Relaxed structures: R-3c AlF3(10-14) on Pbam PbZrO3(100)

3 cells of AlF3(10-14) on 1 of PbZrO3(100), with [3-2-1-1] along [001]; the film is strained by +0.1% and −3.1% in the plane and −0.1% along its normal. The learned potential PET-MAD placed the film on the substrate, for up to three pairs of terminations. DFT then relaxed up to 6 Å on each side of the interface, with the rest of the substrate held and the rest of the film rigid, and the same atoms of each slab alone.

The interface (48 Al, 144 F, 84 O, 28 Pb and 28 Zr atoms), relaxed in r2SCAN+rVV10:
332
Lattice="8.193 0 0 0 11.8044 0 0 0 56" pbc="T T F"
O 0.012 1.425 6.872
O 4.096 1.377 6.935
Zr 2.069 1.296 7.487
Zr 6.126 1.264 7.475
Pb 8.155 4.048 7.63
Pb 4.178 4.566 7.69
Pb 8.129 7.485 8.336
O 6.296 2.93 8.453
O 1.898 2.95 8.499
O 2.515 5.718 8.673
O 5.843 5.673 8.652
O 2.061 11.709 8.763
O 6.102 11.785 8.85
O 6.601 8.797 8.956
O 1.728 8.575 9.181
O 0.02 4.567 9.85
Pb 3.655 7.378 9.823
O 4.118 3.993 10.07
Zr 6.157 10.19 10.236
Zr 2.071 4.438 10.296
Zr 6.132 4.52 10.323
Zr 1.995 10.26 10.256
O 4.073 9.98 10.41
Pb 4.146 1.39 10.612
Pb 8.167 1.464 10.571
O 8.188 10.736 10.682
O 6.383 2.796 11.516
O 1.809 2.853 11.568
O 2.296 5.982 11.61
O 2.432 0.032 11.726
O 5.747 0.02 11.742
O 5.976 5.851 11.782
O 1.865 9.049 12.018
O 6.354 9.026 11.984
O 0 1.11 12.909
Pb 4.096 10.354 12.922
Pb 0 10.284 12.965
O 4.096 1.858 13.052
Zr 2.051 7.371 13.153
Zr 6.142 7.371 13.153
Zr 2.051 1.469 13.253
Zr 6.142 1.469 13.253
Pb 0 4.382 13.442
O 4.096 7.76 13.355
Pb 4.096 4.452 13.485
O 0 7.013 13.498
O 1.786 3.086 14.492
O 6.407 3.086 14.492
O 2.232 0 14.673
O 5.961 0 14.673
O 2.439 5.902 14.673
O 5.754 5.902 14.673
O 1.786 8.718 14.855
O 6.407 8.718 14.855
O 0 4.792 15.849
Pb 0 7.422 15.905
Pb 4.096 7.352 15.862
O 4.096 4.045 15.992
Zr 2.051 10.335 16.094
Zr 6.142 10.335 16.094
Zr 2.051 4.433 16.194
Zr 6.142 4.433 16.194
O 4.096 9.947 16.295
Pb 0 1.52 16.382
Pb 4.096 1.45 16.425
O 0 10.694 16.438
O 1.786 2.816 17.432
O 6.407 2.816 17.432
O 2.439 0 17.614
O 5.754 0 17.614
O 2.232 5.902 17.614
O 5.961 5.902 17.614
O 1.786 8.989 17.795
O 6.407 8.989 17.795
O 0 1.11 18.79
Pb 0 10.284 18.845
Pb 4.096 10.354 18.802
O 4.096 1.858 18.932
Zr 2.051 7.371 19.034
Zr 6.142 7.371 19.034
Zr 2.051 1.469 19.134
Zr 6.142 1.469 19.134
O 4.096 7.76 19.235
Pb 0 4.382 19.323
Pb 4.096 4.452 19.365
O 0 7.013 19.378
O 1.786 3.086 20.372
O 6.407 3.086 20.372
O 2.232 0 20.554
O 5.961 0 20.554
O 2.439 5.902 20.554
O 5.754 5.902 20.554
O 1.786 8.718 20.736
O 6.407 8.718 20.736
O 0 4.792 21.73
Pb 4.096 7.352 21.743
Pb 0 7.422 21.785
O 4.096 4.045 21.872
Zr 2.051 10.335 21.974
Zr 6.142 10.335 21.974
Zr 2.051 4.433 22.074
Zr 6.142 4.433 22.074
O 4.096 9.947 22.176
Pb 0.017 1.545 22.262
Pb 4.102 1.454 22.299
O 0.002 10.642 22.333
O 1.752 2.825 23.336
O 6.442 2.812 23.279
O 5.724 0.024 23.447
O 2.195 5.976 23.431
O 2.454 0.006 23.483
O 5.968 5.93 23.473
O 1.843 9.001 23.704
O 6.359 9.021 23.724
Pb 4.104 10.364 24.616
O 0.005 1.08 24.652
Pb 0.039 10.217 24.693
O 4.074 1.963 24.786
Zr 6.091 7.323 24.841
Zr 2.049 7.3 24.909
Zr 2.017 1.459 24.998
Zr 6.159 1.574 24.967
O 4.106 7.786 25.196
O 8.18 7.283 25.291
Pb 3.881 4.032 26.134
Pb 0.013 4.234 26.144
O 5.85 11.788 26.288
O 1.851 2.923 26.396
O 6.481 2.919 26.365
O 2.432 5.959 26.442
O 2.299 11.704 26.406
O 5.912 6.299 26.665
O 1.976 8.878 26.721
O 6.566 9.024 26.775
Pb 3.995 7.218 27.493
Pb 7.798 7.344 27.521
Zr 6.268 10.691 27.74
Zr 2.171 10.441 27.821
O 0.201 10.842 28.534
O 4.429 10.169 28.614
F 4.288 4.137 28.894
F 8.028 4.537 28.981
F 2.66 0.362 29.251
F 6.475 0.505 29.293
F 1.402 8.473 29.329
F 5.6 7.945 29.529
Al 7.814 11.487 30.13
F 0.605 1.213 30.232
F 1.259 6.114 30.244
Al 4.974 9.429 30.208
F 6.67 10.053 30.223
F 3.959 2.156 30.295
Al 4.986 3.621 30.335
F 6.047 5.056 30.35
Al 2.319 1.52 30.443
Al 7.764 5.49 30.35
Al 2.209 7.578 30.521
F 3.332 8.895 30.592
F 6.225 2.667 31.184
F 1.868 3.075 31.222
F 3.463 6.53 31.228
F 0.791 10.532 31.246
F 7.351 6.969 31.263
F 4.539 10.929 31.265
F 7.054 0.283 31.751
F 4.199 4.2 31.798
F 8.091 4.54 31.784
F 2.56 0.632 31.911
F 5.35 8.603 31.89
F 1.431 8.078 31.983
F 4.859 1.171 32.735
Al 6.554 1.678 32.731
F 0.047 2.242 32.776
Al 1.096 3.661 32.791
F 2.104 5.123 32.778
Al 3.804 5.659 32.793
F 5.489 6.181 32.766
Al 6.525 7.648 32.775
F 7.559 9.095 32.812
Al 1.042 9.637 32.816
F 2.751 10.1 32.84
Al 3.845 11.503 32.793
F 6.082 3.142 33.738
F 2.295 2.757 33.758
F 7.727 6.685 33.754
F 3.344 7.102 33.752
F 5.041 10.623 33.774
F 0.627 11.083 33.765
F 3.079 0.363 34.31
F 6.846 0.764 34.273
F 0.31 4.292 34.284
F 4.113 4.704 34.285
F 5.778 8.21 34.33
F 1.365 8.671 34.341
F 0.898 1.283 35.272
Al 2.586 1.813 35.277
F 4.277 2.339 35.281
Al 5.317 3.779 35.277
F 6.36 5.218 35.272
Al 8.048 5.747 35.277
F 1.546 6.273 35.281
Al 2.586 7.714 35.277
F 3.629 9.153 35.272
Al 5.317 9.682 35.277
F 7.008 10.208 35.281
Al 8.048 11.649 35.277
F 6.503 2.858 36.272
F 2.124 3.25 36.27
F 3.772 6.793 36.272
F 7.586 7.184 36.27
F 1.041 10.727 36.272
F 4.855 11.119 36.27
F 7.255 0.457 36.775
F 2.879 0.846 36.773
F 4.524 4.392 36.775
F 0.148 4.78 36.773
F 1.793 8.326 36.775
F 5.61 8.715 36.773
F 5.107 1.364 37.764
Al 6.795 1.894 37.769
F 0.292 2.42 37.774
Al 1.333 3.86 37.77
F 2.376 5.299 37.764
Al 4.064 5.829 37.769
F 5.755 6.354 37.774
Al 6.795 7.795 37.77
F 7.838 9.234 37.764
Al 1.333 9.763 37.769
F 3.023 10.289 37.774
Al 4.064 11.73 37.77
F 2.519 2.939 38.765
F 6.333 3.331 38.762
F 7.981 6.874 38.765
F 3.602 7.265 38.762
F 5.25 10.809 38.765
F 0.871 11.2 38.762
F 3.271 0.538 39.268
F 7.088 0.927 39.265
F 0.54 4.473 39.268
F 4.357 4.861 39.265
F 6.002 8.408 39.268
F 1.626 8.796 39.265
Al 0.08 0.006 40.262
F 1.123 1.445 40.257
Al 2.811 1.975 40.262
F 4.502 2.501 40.266
Al 5.542 3.941 40.262
F 6.585 5.38 40.257
Al 0.08 5.91 40.262
F 1.771 6.436 40.266
Al 2.811 7.876 40.262
F 3.854 9.315 40.257
Al 5.542 9.844 40.262
F 7.233 10.37 40.266
F 6.728 3.02 41.257
F 2.349 3.412 41.255
F 3.997 6.955 41.257
F 7.811 7.346 41.255
F 1.266 10.889 41.257
F 5.08 11.281 41.255
F 7.48 0.619 41.76
F 3.104 1.008 41.758
F 4.749 4.554 41.76
F 0.373 4.942 41.758
F 2.018 8.489 41.76
F 5.835 8.877 41.758
F 5.332 1.526 42.749
F 2.601 5.461 42.749
F 8.063 9.396 42.749
Al 4.289 0.087 42.755
Al 7.02 2.056 42.754
F 0.517 2.582 42.758
Al 1.558 4.022 42.755
Al 4.289 5.991 42.754
F 5.979 6.517 42.758
Al 7.02 7.957 42.755
Al 1.558 9.925 42.754
F 3.248 10.451 42.758
F 2.77 3.087 43.728
F 6.556 3.518 43.729
F 0.039 7.022 43.728
F 3.825 7.453 43.729
F 5.501 10.956 43.728
F 1.094 11.388 43.729
F 3.529 0.683 44.283
F 7.302 1.123 44.281
F 0.798 4.617 44.283
F 4.571 5.057 44.281
F 6.26 8.552 44.283
F 1.84 8.992 44.281
Al 0.317 0.211 45.249
F 1.372 1.648 45.218
Al 3.079 2.133 45.247
F 4.774 2.675 45.231
Al 5.779 4.146 45.249
F 6.834 5.583 45.218
Al 0.348 6.068 45.247
F 2.043 6.61 45.231
Al 3.048 8.081 45.249
F 4.103 9.518 45.218
Al 5.811 10.003 45.247
F 7.505 10.545 45.231
F 7.02 3.285 46.201
F 2.689 3.596 46.196
F 4.289 7.22 46.201
F 8.151 7.531 46.196
F 1.558 11.154 46.201
F 5.42 11.466 46.196
F 7.771 0.804 46.816
F 3.362 1.213 46.805
F 5.04 4.739 46.816
F 0.631 5.147 46.805
F 2.308 8.674 46.816
F 6.093 9.082 46.805
F 5.6 1.753 47.574
F 0.826 2.761 47.601
F 2.869 5.688 47.574
F 6.288 6.696 47.601
F 0.138 9.623 47.574
F 3.557 10.63 47.601
Al 4.626 0.255 47.666
Al 7.286 2.322 47.67
Al 1.895 4.189 47.666
Al 4.555 6.257 47.67
Al 7.357 8.124 47.666
Al 1.824 10.192 47.67
F 7.07 3.098 49.109
F 2.584 3.754 49.1
F 4.339 7.032 49.109
F 8.046 7.689 49.1
F 1.608 10.967 49.109
F 5.315 11.623 49.1

The strained slab of R-3c AlF3(10-14) alone (48 Al and 144 F atoms), relaxed in r2SCAN+rVV10:
192
Lattice="8.193 0 0 0 11.8044 0 0 0 33.6" pbc="T T F"
F 4.25 4.073 6.842
F 7.982 4.669 6.824
F 6.922 0.158 6.87
F 2.563 0.59 6.906
F 1.409 8.095 6.907
F 5.33 8.412 6.939
Al 4.968 3.606 8.246
Al 7.766 5.484 8.238
Al 2.216 7.561 8.241
Al 7.691 11.475 8.243
F 0.578 1.094 8.279
Al 2.317 1.507 8.255
F 3.992 2.104 8.317
F 6.04 5.028 8.306
F 1.264 6.051 8.291
F 3.312 8.969 8.263
Al 5.05 9.376 8.254
F 6.724 9.971 8.304
F 6.235 2.642 9.097
F 1.828 3.039 9.09
F 3.492 6.591 9.088
F 7.292 6.998 9.096
F 0.766 10.51 9.098
F 4.56 10.912 9.095
F 6.92 0.256 9.72
F 2.575 0.579 9.733
F 4.178 4.202 9.71
F 8.046 4.523 9.702
F 1.464 8.133 9.728
F 5.301 8.462 9.743
F 4.824 1.178 10.665
Al 6.515 1.722 10.659
F 0.025 2.218 10.675
Al 1.086 3.648 10.652
F 2.092 5.117 10.666
Al 3.782 5.668 10.653
F 5.491 6.15 10.688
Al 6.55 7.583 10.667
F 7.557 9.053 10.682
Al 1.054 9.596 10.665
F 2.764 10.081 10.679
Al 3.821 11.512 10.661
F 2.288 2.737 11.626
F 6.066 3.169 11.62
F 7.757 6.67 11.626
F 3.329 7.111 11.622
F 5.021 10.597 11.624
F 0.605 11.042 11.626
F 3.05 0.339 12.183
F 6.829 0.772 12.178
F 0.311 4.278 12.172
F 4.101 4.712 12.174
F 5.777 8.203 12.189
F 1.36 8.641 12.187
F 0.888 1.273 13.143
Al 2.577 1.803 13.148
Al 5.307 3.769 13.148
F 6.35 5.208 13.143
Al 8.039 5.737 13.148
Al 2.576 7.704 13.148
F 3.619 9.143 13.143
Al 5.308 9.672 13.148
Al 8.038 11.639 13.148
F 4.267 2.329 13.152
F 1.536 6.263 13.152
F 6.998 10.198 13.152
F 6.494 2.848 14.143
F 2.114 3.239 14.14
F 3.763 6.783 14.143
F 7.576 7.174 14.14
F 1.032 10.717 14.143
F 4.845 11.109 14.14
F 7.246 0.447 14.646
F 2.87 0.836 14.644
F 4.515 4.382 14.646
F 0.139 4.77 14.644
F 1.784 8.316 14.646
F 5.601 8.705 14.644
F 5.097 1.354 15.635
Al 6.786 1.884 15.64
F 0.283 2.409 15.644
Al 1.323 3.85 15.641
F 2.366 5.289 15.635
Al 4.055 5.818 15.64
F 5.745 6.344 15.644
Al 6.785 7.785 15.641
F 7.828 9.224 15.635
Al 1.324 9.753 15.64
F 3.014 10.279 15.644
Al 4.054 11.72 15.641
F 2.51 2.929 16.636
F 6.323 3.32 16.633
F 7.972 6.864 16.636
F 3.592 7.255 16.633
F 5.241 10.798 16.636
F 0.861 11.19 16.633
F 3.262 0.528 17.139
F 7.079 0.917 17.136
F 0.531 4.463 17.139
F 4.348 4.851 17.136
F 5.993 8.397 17.139
F 1.617 8.786 17.136
F 1.113 1.435 18.128
Al 2.802 1.965 18.133
F 4.492 2.491 18.137
Al 5.532 3.931 18.133
F 6.575 5.37 18.128
Al 0.071 5.899 18.133
F 1.761 6.425 18.137
Al 2.801 7.866 18.133
F 3.844 9.305 18.128
Al 5.533 9.834 18.133
F 7.223 10.36 18.137
Al 0.07 11.801 18.133
F 6.719 3.01 19.128
F 2.339 3.402 19.125
F 3.988 6.945 19.128
F 7.801 7.336 19.125
F 1.257 10.879 19.128
F 5.07 11.271 19.125
F 7.471 0.609 19.631
F 3.095 0.998 19.628
F 4.74 4.544 19.631
F 0.364 4.932 19.628
F 2.009 8.479 19.631
F 5.826 8.867 19.628
Al 4.279 0.077 20.625
F 5.322 1.516 20.62
Al 7.011 2.046 20.625
F 0.508 2.572 20.629
Al 1.548 4.012 20.625
F 2.591 5.451 20.62
Al 4.28 5.981 20.625
F 5.97 6.507 20.629
Al 7.01 7.947 20.625
F 8.053 9.386 20.62
Al 1.549 9.915 20.625
F 3.239 10.441 20.629
F 2.761 3.077 21.599
F 6.547 3.508 21.6
F 0.03 7.011 21.599
F 3.816 7.443 21.6
F 5.492 10.946 21.599
F 1.085 11.378 21.6
F 3.519 0.673 22.154
F 7.293 1.112 22.152
F 0.788 4.607 22.154
F 4.562 5.047 22.152
F 6.25 8.542 22.154
F 1.831 8.982 22.152
Al 0.308 0.201 23.12
F 1.363 1.638 23.089
Al 3.07 2.123 23.118
F 4.764 2.665 23.102
Al 5.77 4.136 23.12
F 6.825 5.573 23.089
Al 0.339 6.058 23.118
F 2.034 6.6 23.102
Al 3.039 8.07 23.12
F 4.094 9.508 23.089
Al 5.801 9.993 23.118
F 7.495 10.535 23.102
F 7.011 3.275 24.072
F 2.679 3.586 24.067
F 4.279 7.21 24.072
F 8.142 7.521 24.067
F 1.549 11.144 24.072
F 5.41 11.456 24.067
F 7.761 0.794 24.686
F 3.352 1.203 24.676
F 5.03 4.729 24.686
F 0.621 5.137 24.676
F 2.299 8.664 24.686
F 6.083 9.072 24.676
F 5.591 1.743 25.445
F 2.86 5.678 25.445
F 0.129 9.613 25.445
Al 4.616 0.244 25.537
Al 7.277 2.312 25.541
F 0.816 2.751 25.472
Al 1.885 4.179 25.537
Al 4.546 6.247 25.541
F 6.278 6.685 25.472
Al 7.347 8.114 25.537
Al 1.815 10.182 25.541
F 3.547 10.62 25.472
F 7.061 3.088 26.98
F 2.575 3.744 26.971
F 4.33 7.022 26.98
F 8.037 7.679 26.971
F 1.599 10.957 26.98
F 5.306 11.613 26.971

The interface (48 Al, 144 F, 84 O, 28 Pb and 28 Zr atoms), relaxed in r2SCAN+rVV10:
332
Lattice="8.193 0 0 0 11.8044 0 0 0 56" pbc="T T F"
O 0.007 1.377 6.888
O 4.104 1.502 6.943
Zr 2.041 1.475 7.482
Zr 6.163 1.473 7.481
Pb 8.182 10.057 7.566
Pb 4.089 4.586 7.755
O 2.058 3.02 8.593
O 6.141 3.011 8.601
O 6.246 11.742 8.678
O 1.964 11.758 8.693
O 2.587 5.87 8.885
O 5.597 5.867 8.885
O 1.409 8.964 8.868
O 6.775 8.955 8.868
Pb 4.096 7.162 10.032
Pb 8.192 7.52 9.967
O 4.095 3.99 10.231
O 8.192 4.584 10.226
Zr 2.071 10.354 10.241
Zr 6.12 10.352 10.243
Zr 1.996 4.463 10.269
Zr 6.194 4.461 10.268
O 4.096 9.983 10.362
Pb 8.191 1.55 10.51
Pb 4.093 1.709 10.579
O 0 10.818 10.653
O 1.896 2.721 11.498
O 6.296 2.724 11.503
O 2.292 5.879 11.754
O 5.897 5.881 11.752
O 1.703 8.872 11.77
O 6.491 8.872 11.769
O 2.407 11.7 11.815
O 5.786 11.702 11.811
O 0 1.11 12.89
Pb 0 10.284 12.945
Pb 4.096 10.354 12.902
O 4.096 1.858 13.032
Zr 2.051 7.371 13.134
Zr 6.142 7.371 13.134
Zr 2.051 1.469 13.234
Zr 6.142 1.469 13.234
O 4.096 7.76 13.336
Pb 0 4.382 13.423
Pb 4.096 4.452 13.466
O 0 7.013 13.478
O 1.786 3.086 14.472
O 6.407 3.086 14.472
O 2.232 0 14.654
O 5.961 0 14.654
O 2.439 5.902 14.654
O 5.754 5.902 14.654
O 1.786 8.718 14.836
O 6.407 8.718 14.836
O 0 4.792 15.83
Pb 4.096 7.352 15.843
Pb 0 7.422 15.886
O 4.096 4.045 15.973
Zr 2.051 10.335 16.074
Zr 6.142 10.335 16.074
Zr 2.051 4.433 16.174
Zr 6.142 4.433 16.174
O 4.096 9.947 16.276
Pb 0 1.52 16.363
Pb 4.096 1.45 16.406
O 0 10.694 16.418
O 1.786 2.816 17.413
O 6.407 2.816 17.413
O 2.439 0 17.594
O 5.754 0 17.594
O 2.232 5.902 17.594
O 5.961 5.902 17.594
O 1.786 8.989 17.776
O 6.407 8.989 17.776
O 0 1.11 18.77
Pb 0 10.284 18.826
Pb 4.096 10.354 18.783
O 4.096 1.858 18.913
Zr 2.051 7.371 19.015
Zr 6.142 7.371 19.015
Zr 2.051 1.469 19.114
Zr 6.142 1.469 19.114
O 4.096 7.76 19.216
Pb 0 4.382 19.303
Pb 4.096 4.452 19.346
O 0 7.013 19.359
O 1.786 3.086 20.353
O 6.407 3.086 20.353
O 2.232 0 20.535
O 5.961 0 20.535
O 2.439 5.902 20.535
O 5.754 5.902 20.535
O 1.786 8.718 20.716
O 6.407 8.718 20.716
O 0 4.792 21.71
Pb 4.096 7.352 21.723
Pb 0 7.422 21.766
O 4.096 4.045 21.853
Zr 2.051 10.335 21.955
Zr 6.142 10.335 21.955
Zr 2.051 4.433 22.055
Zr 6.142 4.433 22.055
O 4.096 9.947 22.156
Pb 0 1.439 22.326
Pb 4.075 1.355 22.278
O 8.19 10.617 22.31
O 2.337 0.138 23.382
O 5.801 0.116 23.369
O 6.519 2.917 23.403
O 2.275 5.973 23.364
O 1.653 2.989 23.516
O 5.915 5.905 23.496
O 1.931 9.084 23.695
O 6.278 9.085 23.709
O 8.174 0.962 24.606
Pb 4.089 10.082 24.618
Pb 0.005 10.205 24.694
O 4.065 1.801 24.867
Zr 2.018 7.317 24.883
Zr 6.101 1.403 25.004
Pb 0.033 4.271 24.959
O 0.008 7.254 24.98
Zr 6.197 7.365 24.97
O 4.109 7.798 24.986
Zr 2.034 1.414 25.055
Pb 4.269 4.558 25.105
O 6.588 3.023 26.153
O 2.601 5.841 26.202
O 5.632 5.951 26.341
O 1.258 2.799 26.41
O 2.188 11.689 26.422
O 6.217 0.022 26.546
O 2.034 8.755 26.558
O 6.201 8.937 26.604
Pb 3.99 6.983 27.458
Zr 2.084 10.242 27.704
Pb 7.888 2.534 27.84
Zr 6.19 10.359 27.83
O 4.139 10.05 28.574
O 0.165 10.605 28.572
F 0.097 5.015 28.84
F 3.648 4.512 29.015
F 5.293 0.84 29.067
F 1.19 1.069 29.397
F 2.181 8.595 29.377
F 6.54 8.758 29.388
Al 3.499 9.447 30.176
F 2.347 10.862 30.226
Al 0.619 11.41 30.151
F 5.105 3.007 30.297
F 7.809 6.914 30.326
Al 6.046 1.51 30.416
Al 3.416 3.577 30.386
F 1.694 4.008 30.422
Al 0.669 5.469 30.354
F 4.478 7.913 30.372
F 7.13 0.135 30.454
Al 6.187 7.559 30.529
F 2.99 2.067 31.229
F 7.3 2.495 31.242
F 5.697 5.992 31.247
F 1.903 6.42 31.193
F 0.177 9.964 31.273
F 4.662 10.378 31.264
F 0.981 0.491 31.836
F 3.73 4.539 31.822
F 8.044 4.85 31.785
F 2.726 8.837 31.814
F 5.287 0.967 31.889
F 6.413 8.435 31.991
Al 2.226 7.412 32.747
Al 2.174 1.416 32.752
F 1.147 2.886 32.76
Al 7.653 3.397 32.789
F 5.96 3.948 32.795
Al 4.945 5.407 32.814
F 3.91 6.84 32.79
F 0.529 7.918 32.756
Al 7.704 9.392 32.819
Al 4.908 11.268 32.817
F 3.22 11.784 32.795
F 6.621 10.806 32.855
F 1.743 5.935 33.743
F 7.194 1.967 33.759
F 3.38 2.385 33.759
F 6.163 6.314 33.764
F 4.492 9.824 33.78
F 0.719 10.262 33.778
F 5.218 0.431 34.327
F 1.433 0.853 34.309
F 7.977 4.365 34.28
F 4.164 4.779 34.299
F 2.513 8.308 34.295
F 6.937 8.737 34.345
Al 6.442 1.363 35.283
F 5.401 2.804 35.287
Al 3.711 3.33 35.283
F 2.023 3.859 35.278
Al 0.98 5.298 35.283
F 8.132 6.739 35.287
Al 6.442 7.264 35.283
F 4.754 7.794 35.278
Al 3.711 9.233 35.283
F 2.67 10.673 35.287
Al 0.98 11.199 35.283
F 7.485 11.729 35.278
F 3.249 1.893 36.275
F 7.628 2.284 36.278
F 5.98 5.828 36.275
F 2.166 6.219 36.278
F 0.518 9.762 36.275
F 4.897 10.154 36.278
F 1.273 0.362 36.779
F 5.649 0.751 36.781
F 4.004 4.297 36.779
F 0.187 4.685 36.781
F 6.735 8.232 36.779
F 2.918 8.62 36.781
Al 2.458 1.282 37.776
F 1.417 2.723 37.779
Al 7.92 3.248 37.775
F 6.232 3.778 37.77
Al 5.189 5.217 37.776
F 4.148 6.657 37.779
Al 2.458 7.183 37.775
F 0.77 7.713 37.77
Al 7.92 9.152 37.776
F 6.879 10.592 37.779
Al 5.189 11.118 37.775
F 3.501 11.648 37.77
F 7.458 1.812 38.768
F 3.644 2.203 38.77
F 1.996 5.747 38.768
F 6.375 6.138 38.77
F 4.727 9.681 38.768
F 0.913 10.073 38.77
F 5.482 0.281 39.271
F 1.665 0.669 39.274
F 0.02 4.216 39.271
F 4.396 4.604 39.274
F 2.751 8.15 39.271
F 7.127 8.539 39.274
Al 6.667 1.201 40.268
F 5.626 2.642 40.272
Al 3.936 3.167 40.268
F 2.248 3.697 40.263
Al 1.205 5.136 40.268
F 0.164 6.576 40.272
Al 6.667 7.102 40.268
F 4.979 7.632 40.263
Al 3.936 9.071 40.268
F 2.895 10.511 40.272
Al 1.205 11.037 40.268
F 7.71 11.567 40.263
F 3.474 1.731 41.26
F 7.853 2.122 41.263
F 6.205 5.665 41.26
F 2.391 6.057 41.263
F 0.743 9.6 41.26
F 5.122 9.992 41.263
F 1.498 0.2 41.763
F 5.874 0.589 41.766
F 4.229 4.135 41.763
F 0.412 4.523 41.766
F 6.96 8.069 41.763
F 3.143 8.458 41.766
Al 2.683 1.12 42.761
F 1.642 2.561 42.764
Al 8.145 3.086 42.76
F 6.457 3.616 42.755
Al 5.414 5.055 42.761
F 4.373 6.495 42.764
Al 2.683 7.021 42.76
F 0.995 7.551 42.755
Al 8.145 8.99 42.761
F 7.104 10.43 42.764
Al 5.414 10.956 42.76
F 3.726 11.486 42.755
F 7.681 1.624 43.735
F 3.895 2.055 43.734
F 2.219 5.559 43.735
F 6.626 5.99 43.734
F 4.95 9.494 43.735
F 1.164 9.925 43.734
F 5.696 0.085 44.287
F 1.923 0.525 44.289
F 0.234 4.02 44.287
F 4.654 4.46 44.289
F 2.965 7.955 44.287
F 7.385 8.394 44.289
F 5.899 2.467 45.237
F 2.497 3.494 45.224
F 0.437 6.402 45.237
F 5.228 7.429 45.224
F 3.168 10.337 45.237
F 7.959 11.364 45.224
Al 6.904 0.997 45.255
Al 4.205 3.009 45.253
Al 1.442 4.931 45.255
Al 6.935 6.944 45.253
Al 4.173 8.866 45.255
Al 1.474 10.879 45.253
F 3.814 1.546 46.202
F 8.145 1.857 46.207
F 6.545 5.481 46.202
F 2.683 5.792 46.207
F 1.083 9.416 46.202
F 5.414 9.727 46.207
F 6.165 0.403 46.822
F 4.487 3.93 46.811
F 0.703 4.338 46.822
F 7.218 7.864 46.811
F 3.433 8.273 46.822
F 1.756 11.799 46.811
F 1.95 2.381 47.607
F 6.725 3.389 47.58
F 4.681 6.316 47.607
F 1.263 7.324 47.58
F 7.412 10.251 47.607
F 3.994 11.259 47.58
Al 3.02 0.953 47.672
Al 0.218 2.82 47.676
Al 5.751 4.888 47.672
Al 2.949 6.755 47.676
Al 0.289 8.823 47.672
Al 5.68 10.69 47.676
F 3.709 1.388 49.106
F 0.002 2.045 49.115
F 6.44 5.323 49.106
F 2.733 5.979 49.115
F 0.978 9.258 49.106
F 5.464 9.914 49.115
